Relaxed point defects in Nb5N6 (P63/mcm)

Each is one defect in a periodic cell, named by the atoms that it adds and removes. Nearby atoms may have rearranged, and its site needn't be the most stable one. Unless it was free, the lattice is the bulk crystal's, which may come from another functional.

One interstitial Be atom (BeN36Nb30), relaxed in r2SCAN with the lattice free:
67
Lattice="-7.7997 -4.5032 0 7.7997 -4.5032 0 0 0 10.4685" pbc="T T T"
Be 0.002 0 0.599
N 0.818 -7.593 1.196
N 6.169 -4.504 1.196
N 0.818 -1.414 1.196
N -1.704 -6.053 1.276
N 3.472 -6.011 1.318
N -4.386 -4.504 1.276
N 0.862 -4.504 1.318
N -1.704 -2.955 1.276
N 3.472 -2.997 1.318
Nb -3.444 -5.97 2.619
Nb 1.754 -5.973 2.614
Nb -0.905 -4.504 2.619
Nb 4.298 -4.504 2.614
Nb -3.444 -3.037 2.619
Nb 1.754 -3.035 2.614
Nb -0.85 -7.531 2.655
Nb -6.093 -4.504 2.655
Nb -0.85 -1.476 2.655
N 0.889 -7.471 3.943
N 6.028 -4.504 3.943
N 0.889 -1.536 3.943
N -1.714 -6.035 3.959
N 3.477 -6.019 3.952
N -4.366 -4.504 3.959
N 0.852 -4.504 3.952
N -1.714 -2.973 3.959
N 3.477 -2.988 3.952
Nb 2.608 -7.489 5.229
Nb 0.014 -5.991 5.229
Nb 5.185 -6.001 5.229
Nb 0.014 -3.016 5.229
Nb 5.185 -3.006 5.229
Nb 2.608 -1.518 5.229
N -0.883 -7.473 6.495
N -3.48 -6.032 6.493
N 1.715 -6.039 6.511
N -6.027 -4.504 6.495
N -0.833 -4.504 6.493
N 4.375 -4.504 6.511
N -3.48 -2.976 6.493
N 1.715 -2.968 6.511
N -0.883 -1.534 6.495
Nb 0.844 -7.549 7.836
Nb -1.749 -5.974 7.813
Nb 3.445 -5.965 7.834
Nb -4.295 -4.504 7.813
Nb 0.915 -4.504 7.834
Nb 6.118 -4.504 7.836
Nb -1.749 -3.034 7.813
Nb 3.445 -3.043 7.834
Nb 0.844 -1.458 7.837
N -3.464 -6.004 9.122
N -0.866 -4.504 9.122
N -3.464 -3.004 9.122
N -0.888 -7.464 9.181
N 1.711 -6.048 9.189
N -6.017 -4.504 9.181
N 4.385 -4.504 9.189
N 1.711 -2.96 9.189
N -0.888 -1.543 9.181
Nb -2.688 -7.441 10.443
Nb -5.096 -6.051 10.443
Nb -0.009 -5.894 10.443
Nb -0.009 -3.113 10.443
Nb -5.096 -2.957 10.443
Nb -2.688 -1.566 10.443
